Relaxed point defects in Lu2Si2O7 (P41212)

Each is one defect in a periodic cell, named by the atoms that it adds and removes. Nearby atoms may have rearranged, and its site needn't be the most stable one. Unless it was free, the lattice is the bulk crystal's, which may come from another functional.

One interstitial H atom (HLu8O28Si8, net moment 1 μB), relaxed in r2SCAN with the lattice free:
45
Lattice="6.57 -0.0211 -0.0096 -0.0211 6.5701 -0.0098 -0.0174 -0.0177 11.9747" pbc="T T T"
O 2.092 2.016 -0.002
O 2.011 5.615 0.58
O 6.208 4.33 0.875
Si 0.639 5.552 1.448
Lu 4.097 5.558 1.38
O 6.132 0.154 1.484
Si 2.647 2.242 1.528
O 3.739 3.434 1.49
Lu 5.755 2.28 1.602
O 3.647 1.047 2.107
O 1.286 2.349 2.404
O 1.195 5.348 2.982
O 4.194 5.258 3.56
O 5.496 2.897 3.858
Lu 4.263 0.788 4.363
Si 4.301 3.896 4.436
O 6.389 0.411 4.479
O 3.109 2.804 4.475
Si 0.991 5.904 4.515
Lu 0.985 2.446 4.585
O 2.213 0.335 5.088
O 0.927 4.533 5.383
O 4.527 4.452 5.966
O 4.552 0.931 6.549
O 0.364 2.196 6.874
O 0.4 6.363 7.295
Lu 2.48 0.942 7.363
Si 5.92 0.986 7.405
O 2.851 3.068 7.477
Si 3.957 4.253 7.494
Lu 0.851 4.232 7.577
O 2.976 5.467 8.041
O 5.308 4.142 8.389
O 5.425 1.101 8.97
H 0.696 5.824 8.973
O 2.384 1.217 9.55
O 1.058 3.548 9.898
Si 2.273 2.568 10.445
Lu 2.295 5.674 10.362
Si 5.54 0.605 10.533
O 3.458 3.674 10.462
Lu 5.583 4.045 10.575
O 0.163 6.126 10.643
O 4.33 6.161 11.064
O 5.594 1.973 11.391
